Relaxed structures from a DFT study of these cases:
- bis(ethylcyclopentadienyl)ruthenium adsorbed on a full inhibitor layer of butanethiol (bound by BuSH → C4H9* + S* + ½ H2; 2.7 per nm²) on bare W(110)
- the reaction Ru(EtCp)2 → C14H17Ru* + H* (by C-H scission; Ru(EtCp)2 = bis(ethylcyclopentadienyl)ruthenium) at a full inhibitor layer of butanethiol (bound by BuSH → C4H9* + S* + ½ H2; 2.7 per nm²) on bare W(110)
- the reaction [S]* + Ru(EtCp)2 → EtCp* + [S]Ru(EtCp)* (Ru(EtCp)2 = bis(ethylcyclopentadienyl)ruthenium) at a full inhibitor layer of butanethiol (bound by BuSH → C4H9* + S* + ½ H2; 2.7 per nm²) on bare W(110)
- the reaction Ru(EtCp)2 → Ru(EtCp)* + EtCp* (Ru(EtCp)2 = bis(ethylcyclopentadienyl)ruthenium) at a full inhibitor layer of butanethiol (bound by BuSH → C4H9* + S* + ½ H2; 2.7 per nm²) on bare W(110)
- bis(ethylcyclopentadienyl)ruthenium adsorbed on a full inhibitor layer of butanethiol (bound by BuSH → C4H9* + S* + ½ H2; 2.7 per nm²), less one molecule per cell, on bare W(110)
- the reaction Ru(EtCp)2 → C14H17Ru* + H* (by C-H scission; Ru(EtCp)2 = bis(ethylcyclopentadienyl)ruthenium) at a full inhibitor layer of butanethiol (bound by BuSH → C4H9* + S* + ½ H2; 2.7 per nm²), less one molecule per cell, on bare W(110)

They can include metastable forms and reference structures, such as a clean host or a free molecule. Learned potentials proposed many of the starting structures, and made any amorphous part.

A slab (C30H54RuS4W84), relaxed in r2SCAN+rVV10 with the first 42 atoms held:
173
Lattice="12.9382 0 0 -5.9863 11.47 0 0 0 30" pbc="T T F"
W 3.862 0.273 6
W 11.586 0.819 6
W 6.373 1.365 6
W 1.159 1.912 6
W 8.883 2.458 6
W 3.669 3.004 6
W -1.545 3.55 6
W 6.179 4.096 6
W 0.965 4.643 6
W 8.69 5.189 6
W 3.476 5.735 6
W -1.738 6.281 6
W 5.986 6.827 6
W 0.772 7.374 6
W 8.497 7.92 6
W 3.283 8.466 6
W -1.931 9.012 6
W 5.793 9.558 6
W 0.579 10.104 6
W -4.635 10.651 6
W 3.09 11.197 6
W 0 0 8.235
W 7.724 0.546 8.235
W 2.51 1.092 8.235
W 10.235 1.639 8.235
W 5.021 2.185 8.235
W -0.193 2.731 8.235
W 7.531 3.277 8.235
W 2.317 3.823 8.235
W 10.042 4.37 8.235
W 4.828 4.916 8.235
W -0.386 5.462 8.235
W 7.338 6.008 8.235
W 2.124 6.554 8.235
W -3.09 7.101 8.235
W 4.635 7.647 8.235
W -0.579 8.193 8.235
W 7.145 8.739 8.235
W 1.931 9.285 8.235
W -3.283 9.832 8.235
W 4.441 10.378 8.235
W -0.772 10.924 8.235
W -1.537 3.537 10.413
W 0.577 10.113 10.446
W 3.87 0.266 10.471
W 11.589 0.819 10.472
W 6.368 1.363 10.468
W 1.162 1.906 10.478
W 8.883 2.451 10.477
W 3.67 2.985 10.495
W 6.185 4.108 10.492
W 0.977 4.636 10.461
W 8.702 5.196 10.464
W 3.473 5.752 10.494
W -1.743 6.284 10.49
W 5.968 6.834 10.464
W 0.769 7.369 10.481
W 8.483 7.917 10.481
W 3.268 8.472 10.462
W -1.943 9.005 10.49
W 5.783 9.557 10.477
W -4.628 10.659 10.496
W 3.091 11.202 10.474
W 7.789 0.514 12.648
W -0.197 2.738 12.621
W 7.545 3.238 12.631
W 10.05 4.321 12.594
W 4.778 4.875 12.648
W -0.434 5.447 12.634
W 7.138 8.747 12.633
W 1.918 9.246 12.61
W 4.459 10.405 12.643
W -0.777 10.925 12.62
W 2.579 1.088 12.697
W 10.273 1.63 12.696
W 5.084 2.201 12.725
W 2.345 3.87 12.651
W 7.326 6.059 12.696
W 2.087 6.56 12.707
W -3.118 7.102 12.712
W 4.625 7.7 12.73
W -0.591 8.265 12.652
W -3.338 9.793 12.735
W -5.948 11.446 12.674
C 9.481 0.383 14.405
C 4.383 0.883 14.395
S 1.393 2.459 14.408
S 8.513 4.687 14.386
S 5.635 6.243 14.437
S -1.392 6.822 14.412
C 2.718 7.896 14.436
C -5.052 9.943 14.419
H 10.532 2.375 14.526
H 1.509 5.975 14.514
H 5.54 2.794 14.638
H 2.254 8.913 14.649
H 8.383 0.231 14.655
H 3.316 0.734 14.691
H -2.791 9.855 14.696
H -5.651 10.859 14.713
H -1.127 11.362 14.676
H 3.749 8.008 14.832
H 7.241 9.097 14.779
H 3.975 10.896 14.754
C 10.003 1.575 15.19
C 1.951 6.826 15.192
C 4.968 1.991 15.254
C -3.784 9.929 15.273
H 9.156 2.16 15.559
H 1.019 7.258 15.569
H 6.776 0.977 15.749
H 4.16 2.571 15.709
H 3.443 5.416 15.801
H -3.769 7.838 15.754
H -3.687 10.893 15.782
H 11.872 0.78 15.87
H 5.771 9.55 16.076
H -1.018 3.291 16.157
C 11.019 1.325 16.289
C 5.98 1.508 16.285
C 2.679 6.041 16.274
C -3.722 8.792 16.289
H 1.196 4.467 16.426
H 7.009 3.405 16.492
H -1.568 8.875 16.507
H 5.487 0.765 16.923
C 11.484 2.633 16.914
H 7.333 6.337 16.886
H 3.207 6.736 16.933
H -4.615 8.843 16.922
H 10.568 0.674 17.043
H 3.377 8.815 17.009
C 6.554 2.637 17.124
C 1.711 5.18 17.073
C -2.461 8.869 17.137
C 5.454 9.629 17.104
H 10.646 3.166 17.372
H 4.907 5.469 17.624
H 0.952 5.794 17.567
C 4.175 9.238 17.599
H -0.7 2.459 17.683
H 5.777 3.12 17.72
H -2.453 9.777 17.748
H 7.32 2.271 17.811
H 2.235 4.61 17.844
H -2.381 8.011 17.807
C 6.918 6.4 17.881
H 7.197 10.584 18.148
C 6.198 10.174 18.196
C 5.626 5.94 18.274
H 1.551 8.445 18.478
Ru 5.743 8.093 18.614
C 7.553 6.953 19.035
C 4.117 9.519 19.001
H 8.539 7.391 19.06
H 2.528 7.271 19.362
C 5.373 10.106 19.362
C 1.994 8.219 19.452
C 5.467 6.208 19.669
C 2.938 9.327 19.902
H 2.383 10.272 19.96
C 6.659 6.841 20.15
H 1.175 8.09 20.161
H 4.602 5.967 20.271
H 5.64 10.446 20.352
H 3.297 9.124 20.915
H 7.688 9.214 21.147
H -3.985 8.003 21.352
C 6.935 7.23 21.569
C 7.978 8.33 21.718
H 5.995 7.539 22.036
H 7.268 6.34 22.117
H 8.097 8.616 22.763

A slab (C30H54RuS4W84), relaxed in r2SCAN+rVV10 with the first 42 atoms held:
173
Lattice="12.9382 0 0 -5.9863 11.47 0 0 0 30" pbc="T T F"
W 3.862 0.273 6
W 11.586 0.819 6
W 6.373 1.365 6
W 1.159 1.912 6
W 8.883 2.458 6
W 3.669 3.004 6
W -1.545 3.55 6
W 6.179 4.096 6
W 0.965 4.643 6
W 8.69 5.189 6
W 3.476 5.735 6
W -1.738 6.281 6
W 5.986 6.827 6
W 0.772 7.374 6
W 8.497 7.92 6
W 3.283 8.466 6
W -1.931 9.012 6
W 5.793 9.558 6
W 0.579 10.104 6
W -4.635 10.651 6
W 3.09 11.197 6
W 0 0 8.235
W 7.724 0.546 8.235
W 2.51 1.092 8.235
W 10.235 1.639 8.235
W 5.021 2.185 8.235
W -0.193 2.731 8.235
W 7.531 3.277 8.235
W 2.317 3.823 8.235
W 10.042 4.37 8.235
W 4.828 4.916 8.235
W -0.386 5.462 8.235
W 7.338 6.008 8.235
W 2.124 6.554 8.235
W -3.09 7.101 8.235
W 4.635 7.647 8.235
W -0.579 8.193 8.235
W 7.145 8.739 8.235
W 1.931 9.285 8.235
W -3.283 9.832 8.235
W 4.441 10.378 8.235
W -0.772 10.924 8.235
W -1.537 3.536 10.412
W 0.576 10.113 10.447
W 3.87 0.266 10.471
W 11.589 0.819 10.47
W 6.368 1.363 10.47
W 1.164 1.906 10.478
W 8.881 2.45 10.476
W 3.671 2.984 10.495
W 6.185 4.108 10.492
W 0.978 4.636 10.461
W 8.703 5.196 10.462
W 3.474 5.752 10.495
W -1.742 6.285 10.491
W 5.968 6.834 10.464
W 0.77 7.37 10.482
W 8.483 7.918 10.481
W 3.268 8.472 10.462
W -1.943 9.005 10.491
W 5.783 9.557 10.476
W -4.628 10.659 10.495
W 3.09 11.202 10.473
W 7.787 0.513 12.65
W -0.196 2.737 12.619
W 7.545 3.238 12.63
W 10.051 4.323 12.591
W 4.78 4.876 12.65
W -0.431 5.448 12.633
W 7.137 8.748 12.635
W 1.918 9.245 12.612
W 4.459 10.407 12.639
W -0.777 10.926 12.623
W 2.577 1.086 12.697
W 10.269 1.632 12.692
W 5.082 2.201 12.724
W 2.345 3.871 12.652
W 7.329 6.059 12.692
W 2.091 6.559 12.709
W -3.118 7.099 12.714
W 4.624 7.7 12.729
W -0.589 8.263 12.654
W -3.335 9.791 12.732
W -5.948 11.445 12.672
C 9.492 0.379 14.404
C 4.378 0.887 14.4
S 1.394 2.461 14.409
S 8.512 4.69 14.382
S 5.646 6.251 14.433
S -1.393 6.815 14.413
C 2.725 7.908 14.431
C -5.054 9.946 14.423
H 10.449 2.42 14.496
H 1.579 5.951 14.536
H 5.533 2.802 14.634
H 2.253 8.92 14.649
H 8.393 0.226 14.654
H 3.311 0.734 14.692
H -2.792 9.791 14.694
H -5.637 10.87 14.721
H 3.993 10.892 14.744
H -1.124 11.374 14.691
H 3.751 8.031 14.837
H 7.23 9.109 14.786
C 10.014 1.575 15.178
C 1.97 6.837 15.198
C 4.943 2.013 15.251
C -3.779 9.919 15.269
H 1.019 7.253 15.546
H 9.168 2.122 15.608
H 11.978 0.919 15.688
H 4.122 2.603 15.67
H -3.652 10.892 15.75
H 6.733 1.009 15.839
H -3.874 7.845 15.826
H 3.538 5.553 15.909
H -1.115 3.424 15.998
H 5.652 9.56 16.131
C 11.124 1.381 16.194
C 5.921 1.562 16.326
C 2.706 6.126 16.324
C -3.758 8.815 16.322
H 7 3.434 16.495
H 1.365 4.425 16.468
H -1.601 8.729 16.509
C -1.411 2.727 16.787
H 10.803 0.689 16.979
H 5.402 0.85 16.979
H 3.14 6.884 16.981
H -4.633 8.953 16.97
C 5.148 9.159 16.997
C 6.473 2.724 17.138
C 1.773 5.213 17.108
C -2.48 8.845 17.148
H 3.328 10.457 17.154
H 0.5 0.632 17.296
H 10.691 3.178 17.33
H -0.569 2.634 17.474
H 0.93 5.772 17.525
C 3.912 9.634 17.538
H 5.667 3.266 17.641
H 6.46 7.454 17.622
H -2.38 9.792 17.687
H 2.575 1.857 17.844
C 5.574 8.048 17.789
H 7.171 2.375 17.903
H 2.3 4.731 17.934
H -2.466 8.037 17.882
H -4.272 10.977 17.868
C 1.068 0.33 18.178
H 1.302 10.515 18.406
C 1.932 1.5 18.653
C 3.567 8.827 18.67
C 4.605 7.85 18.82
H 1.312 2.338 18.979
Ru 5.478 9.822 19.049
H 1.609 8.147 19.094
H 11.381 1.279 19.245
C -5.841 11.291 19.239
C 1.63 10.273 19.42
H 2.563 1.205 19.495
C 2.306 8.908 19.47
H 4.638 7.084 19.582
C 11.85 0.407 19.675
H 2.318 11.055 19.746
H -4.725 9.518 20.021
C 7.356 10.172 20.095
H 0.749 10.295 20.063
H 2.524 8.632 20.506
C 5.372 11.126 20.788
C 6.296 10.067 21.047
H 4.467 11.325 21.341
H 6.207 9.321 21.821

A slab (C16H36S4W84), relaxed in r2SCAN+rVV10 with the first 42 atoms held:
140
Lattice="12.9382 0 0 -5.9863 11.47 0 0 0 25" pbc="T T F"
W 3.862 0.273 6
W 11.586 0.819 6
W 6.373 1.365 6
W 1.159 1.912 6
W 8.883 2.458 6
W 3.669 3.004 6
W -1.545 3.55 6
W 6.179 4.096 6
W 0.965 4.643 6
W 8.69 5.189 6
W 3.476 5.735 6
W -1.738 6.281 6
W 5.986 6.827 6
W 0.772 7.374 6
W 8.497 7.92 6
W 3.283 8.466 6
W -1.931 9.012 6
W 5.793 9.558 6
W 0.579 10.104 6
W -4.635 10.651 6
W 3.09 11.197 6
W 0 0 8.235
W 7.724 0.546 8.235
W 2.51 1.092 8.235
W 10.235 1.639 8.235
W 5.021 2.185 8.235
W -0.193 2.731 8.235
W 7.531 3.277 8.235
W 2.317 3.823 8.235
W 10.042 4.37 8.235
W 4.828 4.916 8.235
W -0.386 5.462 8.235
W 7.338 6.008 8.235
W 2.124 6.554 8.235
W -3.09 7.101 8.235
W 4.635 7.647 8.235
W -0.579 8.193 8.235
W 7.145 8.739 8.235
W 1.931 9.285 8.235
W -3.283 9.832 8.235
W 4.441 10.378 8.235
W -0.772 10.924 8.235
W -1.536 3.537 10.413
W 0.574 10.113 10.445
W 3.87 0.267 10.471
W 11.588 0.821 10.472
W 6.368 1.364 10.468
W 1.163 1.906 10.476
W 8.883 2.451 10.478
W 3.67 2.985 10.495
W 6.186 4.108 10.493
W 0.977 4.636 10.463
W 8.704 5.194 10.464
W 3.473 5.752 10.496
W -1.742 6.284 10.492
W 5.969 6.834 10.464
W 0.769 7.369 10.481
W 8.483 7.916 10.482
W 3.268 8.472 10.46
W -1.945 9.004 10.492
W 5.784 9.556 10.474
W -4.628 10.658 10.496
W 3.089 11.202 10.472
W 7.788 0.516 12.646
W -0.197 2.739 12.622
W 7.549 3.238 12.634
W 2.343 3.872 12.65
W 10.056 4.314 12.596
W 4.781 4.878 12.65
W -0.429 5.45 12.638
W 7.138 8.752 12.637
W 1.914 9.244 12.604
W 4.457 10.406 12.633
W -0.78 10.925 12.62
W 2.577 1.085 12.695
W 10.277 1.626 12.697
W 5.082 2.204 12.723
W 7.332 6.059 12.691
W 2.094 6.56 12.712
W -3.117 7.099 12.716
W 4.626 7.702 12.727
W -0.591 8.263 12.654
W -3.338 9.791 12.734
W -5.949 11.446 12.669
C 9.478 0.353 14.389
C 4.379 0.89 14.398
S 1.395 2.462 14.406
S 8.523 4.69 14.383
S 5.648 6.253 14.433
S -1.389 6.825 14.417
C 2.721 7.924 14.433
C -5.094 9.956 14.433
H 8.381 0.214 14.65
H 10.582 2.299 14.595
H 5.517 2.821 14.613
H 1.628 5.947 14.569
H 2.243 8.934 14.644
H 3.312 0.733 14.689
H -2.832 9.839 14.713
H 3.957 10.841 14.706
H -5.669 10.893 14.703
H -1.119 11.38 14.689
H 3.752 8.056 14.825
H 7.172 9.146 14.817
C 10.042 1.491 15.225
C 4.941 2.023 15.237
C 1.978 6.856 15.216
C -3.822 9.942 15.285
H 1.016 7.256 15.544
H 9.218 2.076 15.647
H 4.12 2.607 15.662
H 11.891 0.589 15.803
H 6.755 1.054 15.807
H -3.874 7.86 15.81
H -3.712 10.912 15.779
H 3.593 5.661 15.981
C 11.063 1.117 16.287
C 5.941 1.596 16.303
H -0.909 3.052 16.319
C -3.786 8.824 16.322
H 6.988 3.486 16.438
C 2.719 6.19 16.369
H 1.446 4.443 16.465
H -1.631 8.802 16.526
H 10.599 0.411 16.986
H 5.443 0.879 16.966
C 11.58 2.346 17.021
H 3.094 6.975 17.035
H 8.269 8.928 16.962
C 6.482 2.775 17.095
C 1.811 5.232 17.127
C -2.517 8.876 17.16
H 10.768 2.861 17.54
H 0.941 5.752 17.536
H 5.675 3.309 17.603
H -2.457 9.812 17.722
H -0.599 2.08 17.759
H 7.196 2.448 17.854
H -2.483 8.052 17.874
H 2.34 4.756 17.954

A slab (C16H36S4W84), relaxed in r2SCAN+rVV10 with the first 42 atoms held:
140
Lattice="12.9382 0 0 -5.9863 11.47 0 0 0 25" pbc="T T F"
W 3.862 0.273 6
W 11.586 0.819 6
W 6.373 1.365 6
W 1.159 1.912 6
W 8.883 2.458 6
W 3.669 3.004 6
W -1.545 3.55 6
W 6.179 4.096 6
W 0.965 4.643 6
W 8.69 5.189 6
W 3.476 5.735 6
W -1.738 6.281 6
W 5.986 6.827 6
W 0.772 7.374 6
W 8.497 7.92 6
W 3.283 8.466 6
W -1.931 9.012 6
W 5.793 9.558 6
W 0.579 10.104 6
W -4.635 10.651 6
W 3.09 11.197 6
W 0 0 8.235
W 7.724 0.546 8.235
W 2.51 1.092 8.235
W 10.235 1.639 8.235
W 5.021 2.185 8.235
W -0.193 2.731 8.235
W 7.531 3.277 8.235
W 2.317 3.823 8.235
W 10.042 4.37 8.235
W 4.828 4.916 8.235
W -0.386 5.462 8.235
W 7.338 6.008 8.235
W 2.124 6.554 8.235
W -3.09 7.101 8.235
W 4.635 7.647 8.235
W -0.579 8.193 8.235
W 7.145 8.739 8.235
W 1.931 9.285 8.235
W -3.283 9.832 8.235
W 4.441 10.378 8.235
W -0.772 10.924 8.235
W 3.885 0.272 10.447
W -1.545 3.549 10.411
W 0.58 10.109 10.445
W 11.588 0.823 10.476
W 6.374 1.365 10.472
W 1.153 1.896 10.469
W 8.881 2.459 10.482
W 3.664 2.984 10.494
W 6.181 4.11 10.501
W 0.976 4.625 10.459
W 8.699 5.2 10.479
W 3.468 5.744 10.497
W -1.741 6.279 10.494
W 5.972 6.842 10.477
W 0.768 7.357 10.478
W 8.479 7.906 10.468
W 3.273 8.478 10.453
W -1.94 8.996 10.479
W 5.797 9.561 10.491
W -4.637 10.657 10.497
W 3.09 11.207 10.473
W -0.231 2.75 12.589
W 7.537 3.243 12.641
W 10.052 4.324 12.61
W 4.741 4.863 12.649
W 2.097 6.541 12.649
W 1.904 9.235 12.601
W -3.277 9.78 12.598
W 4.436 10.429 12.611
W -0.757 10.919 12.622
W 7.78 0.527 12.652
W 2.608 1.027 12.661
W 10.269 1.627 12.695
W 5.063 2.194 12.737
W 2.299 3.842 12.664
W -0.4 5.454 12.668
W 7.302 6.1 12.7
W -3.129 7.123 12.727
W 4.59 7.705 12.744
W -0.588 8.245 12.659
W 7.133 8.82 12.696
W -5.887 11.435 12.778
C 9.554 0.31 14.392
C 4.334 0.853 14.403
S 1.222 2.153 14.365
S 8.493 4.705 14.376
S 5.587 6.223 14.435
S -1.393 6.813 14.432
C 2.741 7.882 14.391
H 5.431 2.807 14.632
H 3.818 8.169 14.625
H 2.24 8.894 14.593
H 8.464 0.252 14.698
H 3.278 0.63 14.683
H 10.563 2.285 14.656
C 7.191 10.074 14.709
H 3.956 10.749 14.659
H -1.119 11.367 14.696
H 6.879 8.987 14.756
H -3.599 9.826 15.023
C 4.822 2.019 15.24
H 6.335 10.507 15.246
C 10.264 1.353 15.252
H 2.799 6.023 15.498
H 1.238 6.837 15.55
H 11.227 0.959 15.585
H 3.962 2.6 15.581
C 2.318 7.005 15.584
C -4.493 10.201 15.573
H -4.305 11.258 15.773
H 6.624 1.152 15.997
H 8.504 2.272 16.047
H 7.508 7.561 16.219
H -3.672 7.582 16.252
C 5.747 1.673 16.397
C 9.447 1.872 16.428
H 6.659 3.638 16.527
C 8.372 7.931 16.775
H 9.976 2.713 16.885
C 2.698 7.637 16.924
H 3.781 7.804 16.943
C -4.562 9.448 16.906
H 5.227 0.962 17.048
H 2.224 8.624 16.999
H 2.648 11.415 17.03
C 6.149 2.918 17.174
H 7.479 9.783 17.441
C 9.201 0.776 17.457
H -3.707 9.756 17.518
H 5.268 3.415 17.587
H 10.146 0.373 17.831
H 8.352 7.457 17.759
H 6.816 2.678 18.002
H 2.762 5.789 18.051
H 1.2 6.607 18.103
C 2.28 6.768 18.102
H 8.64 1.154 18.313
H 2.554 7.226 19.053

A slab (C30H54RuS4W84), relaxed in r2SCAN+rVV10 with the first 42 atoms held:
173
Lattice="12.9382 0 0 -5.9863 11.47 0 0 0 30" pbc="T T F"
W 3.862 0.273 6
W 11.586 0.819 6
W 6.373 1.365 6
W 1.159 1.912 6
W 8.883 2.458 6
W 3.669 3.004 6
W -1.545 3.55 6
W 6.179 4.096 6
W 0.965 4.643 6
W 8.69 5.189 6
W 3.476 5.735 6
W -1.738 6.281 6
W 5.986 6.827 6
W 0.772 7.374 6
W 8.497 7.92 6
W 3.283 8.466 6
W -1.931 9.012 6
W 5.793 9.558 6
W 0.579 10.104 6
W -4.635 10.651 6
W 3.09 11.197 6
W 0 0 8.235
W 7.724 0.546 8.235
W 2.51 1.092 8.235
W 10.235 1.639 8.235
W 5.021 2.185 8.235
W -0.193 2.731 8.235
W 7.531 3.277 8.235
W 2.317 3.823 8.235
W 10.042 4.37 8.235
W 4.828 4.916 8.235
W -0.386 5.462 8.235
W 7.338 6.008 8.235
W 2.124 6.554 8.235
W -3.09 7.101 8.235
W 4.635 7.647 8.235
W -0.579 8.193 8.235
W 7.145 8.739 8.235
W 1.931 9.285 8.235
W -3.283 9.832 8.235
W 4.441 10.378 8.235
W -0.772 10.924 8.235
W -1.548 3.548 10.428
W 0.993 4.631 10.447
W 8.466 7.911 10.443
W 3.258 8.465 10.441
W 3.88 0.271 10.466
W 11.586 0.828 10.484
W 6.363 1.352 10.465
W 1.16 1.903 10.48
W 8.895 2.461 10.48
W 3.672 2.982 10.493
W 6.184 4.114 10.485
W 8.709 5.184 10.469
W 3.485 5.744 10.491
W -1.723 6.287 10.481
W 5.992 6.855 10.47
W 0.77 7.362 10.48
W -1.934 9.003 10.49
W 5.79 9.555 10.499
W 0.557 10.089 10.482
W -4.645 10.654 10.503
W 3.087 11.202 10.468
W 7.768 0.532 12.646
W -0.21 2.737 12.608
W 7.511 3.214 12.614
W 2.338 3.846 12.637
W 4.799 4.898 12.606
W -0.356 5.45 12.593
W -3.167 7.201 12.607
W 1.928 9.205 12.597
W -3.303 9.806 12.6
W 4.394 10.428 12.594
W 2.574 1.029 12.713
W 10.254 1.651 12.712
W 5.041 2.208 12.706
W 10.042 4.398 12.68
W 7.359 6.029 12.706
W 2.116 6.53 12.733
W 4.558 7.71 12.684
W -0.801 10.912 12.682
W -5.95 11.428 12.71
W 7.11 8.787 12.818
W -0.654 8.214 12.878
H 0.974 10.638 13.64
S -1.814 6.195 14.303
C 9.451 0.433 14.44
C 4.345 0.977 14.445
S 1.345 2.388 14.381
S 8.322 4.522 14.415
S 6.112 7.075 14.433
C 2.811 7.813 14.436
H 5.39 2.985 14.517
H 10.603 2.354 14.592
H 1.791 5.815 14.611
H 2.315 8.8 14.638
H 8.354 0.334 14.684
H 3.289 0.758 14.748
C 6.795 10.081 14.718
H 6.783 11.215 14.742
H 4.884 0.074 14.804
H 3.846 8.002 14.788
H 3.897 10.928 14.777
C -0.708 9.062 14.995
H 5.759 9.849 14.992
C 9.991 1.605 15.235
C 4.85 2.2 15.195
H -2.933 9.145 15.179
C 2.193 6.692 15.259
H 9.156 2.233 15.559
H 3.999 2.772 15.568
C -1.975 9.39 15.619
H 4.085 5.777 15.67
H 6.736 1.436 15.832
H 1.281 7.04 15.752
H 8.074 8.677 15.775
H 1.327 9.418 15.935
C 7.668 9.684 15.92
H 11.771 0.717 16.03
C 0.251 9.497 15.994
H -4.416 10.363 15.994
H 2.334 4.044 16.154
C 3.175 6.032 16.225
C 5.861 1.915 16.288
H -0.982 3.184 16.337
C 10.922 1.296 16.394
H 6.639 3.94 16.424
H -0.264 5.341 16.543
C -1.788 10.105 16.847
H 5.407 1.179 16.948
C 2.636 4.781 16.9
H -2.883 5.826 16.943
H 3.472 6.781 16.97
H 10.387 0.657 17.107
C 11.415 2.57 17.061
C 6.265 3.149 17.078
Ru -1.037 8.105 17.101
H 5.933 9.166 17.072
C -0.379 10.16 17.098
C 6.882 9.691 17.233
C -0.678 5.958 17.325
H 10.585 3.166 17.447
H 3.398 4.325 17.533
H 1.768 4.98 17.525
C -2.068 6.21 17.538
H -2.565 10.526 17.468
H 6.624 10.718 17.508
H 5.418 3.548 17.64
H 7.055 2.914 17.795
H 7.008 0.094 17.88
H -0.844 2.357 17.889
H 7.839 7.972 18.115
C 0.057 6.668 18.324
C 0.348 10.785 18.256
C 7.639 9.016 18.367
H 1.129 6.683 18.451
H -4.336 9.498 18.548
C -2.183 7.073 18.664
H 0.999 10.03 18.708
H 4.854 0.761 18.925
H -3.101 7.452 19.085
C -0.873 7.359 19.162
H 7.071 9.038 19.3
C -0.572 11.378 19.315
H -1.296 10.639 19.659
H 5.984 0.253 20.179
H 0.34 8.687 20.315
C -0.547 8.059 20.439
H -1.37 8.723 20.712
H 0.531 6.396 21.33
C -0.306 7.055 21.57
H -1.186 6.429 21.726
H -0.079 7.567 22.507

A slab (C30H54RuS4W84), relaxed in r2SCAN+rVV10 with the first 42 atoms held:
173
Lattice="12.9382 0 0 -5.9863 11.47 0 0 0 30" pbc="T T F"
W 3.862 0.273 6
W 11.586 0.819 6
W 6.373 1.365 6
W 1.159 1.912 6
W 8.883 2.458 6
W 3.669 3.004 6
W -1.545 3.55 6
W 6.179 4.096 6
W 0.965 4.643 6
W 8.69 5.189 6
W 3.476 5.735 6
W -1.738 6.281 6
W 5.986 6.827 6
W 0.772 7.374 6
W 8.497 7.92 6
W 3.283 8.466 6
W -1.931 9.012 6
W 5.793 9.558 6
W 0.579 10.104 6
W -4.635 10.651 6
W 3.09 11.197 6
W 0 0 8.235
W 7.724 0.546 8.235
W 2.51 1.092 8.235
W 10.235 1.639 8.235
W 5.021 2.185 8.235
W -0.193 2.731 8.235
W 7.531 3.277 8.235
W 2.317 3.823 8.235
W 10.042 4.37 8.235
W 4.828 4.916 8.235
W -0.386 5.462 8.235
W 7.338 6.008 8.235
W 2.124 6.554 8.235
W -3.09 7.101 8.235
W 4.635 7.647 8.235
W -0.579 8.193 8.235
W 7.145 8.739 8.235
W 1.931 9.285 8.235
W -3.283 9.832 8.235
W 4.441 10.378 8.235
W -0.772 10.924 8.235
W -1.547 3.556 10.417
W 0.995 4.628 10.449
W 8.462 7.911 10.445
W 3.261 8.462 10.449
W 3.885 0.269 10.464
W 11.591 0.833 10.481
W 6.365 1.349 10.469
W 1.163 1.903 10.474
W 8.894 2.465 10.472
W 3.673 2.982 10.495
W 6.181 4.114 10.486
W 8.704 5.184 10.469
W 3.485 5.742 10.493
W -1.726 6.285 10.479
W 5.99 6.858 10.481
W 0.774 7.36 10.475
W -1.934 9.001 10.49
W 5.792 9.559 10.504
W 0.559 10.087 10.483
W -4.642 10.653 10.503
W 3.081 11.196 10.466
W 10.258 1.653 12.645
W -0.241 2.747 12.613
W 7.511 3.216 12.611
W 2.323 3.831 12.641
W 4.791 4.889 12.602
W -0.354 5.45 12.586
W -3.178 7.189 12.599
W 1.925 9.205 12.607
W -3.298 9.803 12.602
W 4.387 10.429 12.593
W 7.776 0.534 12.652
W 2.582 1.024 12.702
W 5.039 2.2 12.712
W 10.051 4.365 12.7
W 7.35 6.028 12.723
W 2.122 6.532 12.737
W 4.573 7.708 12.701
W -0.792 10.908 12.688
W -5.948 11.457 12.716
W 7.121 8.81 12.839
W -0.653 8.208 12.862
H 0.986 10.64 13.666
S -1.809 6.197 14.281
C 9.553 0.485 14.432
C 4.339 0.962 14.447
S 1.301 2.319 14.372
S 8.324 4.501 14.427
C 2.798 7.814 14.446
H 5.397 2.957 14.547
S 6.159 7.135 14.461
H 8.437 0.386 14.645
H 1.784 5.81 14.602
H 3.905 10.888 14.638
H 3.281 0.746 14.743
H 2.303 8.803 14.656
C 6.765 10.182 14.726
H 6.502 11.291 14.68
H 4.868 0.051 14.804
H 3.835 7.997 14.797
C -0.779 9.012 14.978
H 5.79 9.786 15.031
H -3.019 9.113 15.083
C 4.849 2.173 15.213
C 2.18 6.687 15.258
H 9.702 2.356 15.508
C 10.069 1.33 15.616
H 11.161 1.395 15.579
H 4.001 2.746 15.593
C -2.068 9.341 15.558
H 4.059 5.745 15.667
H 6.722 1.375 15.834
H 1.26 7.019 15.751
H -4.375 10.737 15.784
C -5.251 10.102 15.943
H 1.22 9.301 16.006
C 0.144 9.396 16.029
H 8.049 9.076 16.081
H 2.273 4.049 16.177
C 3.157 6.022 16.223
C 5.853 1.851 16.303
H 6.697 3.844 16.49
H -0.432 5.185 16.584
H 9.867 5.705 16.73
C -1.92 10.015 16.811
H 5.39 1.103 16.946
C 2.584 4.796 16.912
H 12.48 0.059 17.017
H 8.535 0.73 16.991
C 9.628 0.792 16.976
H 3.468 6.772 16.96
Ru -1.228 7.992 17.047
C 6.273 3.061 17.122
C -0.524 10.038 17.124
H 4.011 11.237 17.1
C 6.946 10.548 17.205
C -0.91 5.823 17.313
C -2.311 6.091 17.392
H 6.113 9.856 17.377
H -2.715 10.421 17.415
H 1.711 5.035 17.518
H 3.324 4.334 17.567
H 5.421 3.483 17.66
H 7.029 2.787 17.862
H 9.741 2.695 18.005
H 0.859 11.396 18.004
C 10.111 1.673 18.12
H 11.203 1.725 18.143
C 0.138 10.639 18.331
C -0.266 6.539 18.369
H -4.372 11.414 18.359
C -2.526 6.969 18.489
C -5.125 10.627 18.454
H 0.788 6.539 18.602
H -4.603 9.684 18.636
H -3.481 7.356 18.814
H 0.735 9.869 18.83
H 4.646 0.664 18.878
H 9.774 1.297 19.088
C -1.265 7.249 19.108
H 7.213 10.856 19.338
C -0.837 11.269 19.317
H -1.608 10.559 19.616
H 5.667 0.138 20.216
C -1.058 7.954 20.407
H -0.151 8.564 20.37
H -1.892 8.636 20.588
H -0.112 6.278 21.416
H -1.859 6.351 21.634
C -0.954 6.957 21.564
H -0.813 7.473 22.515
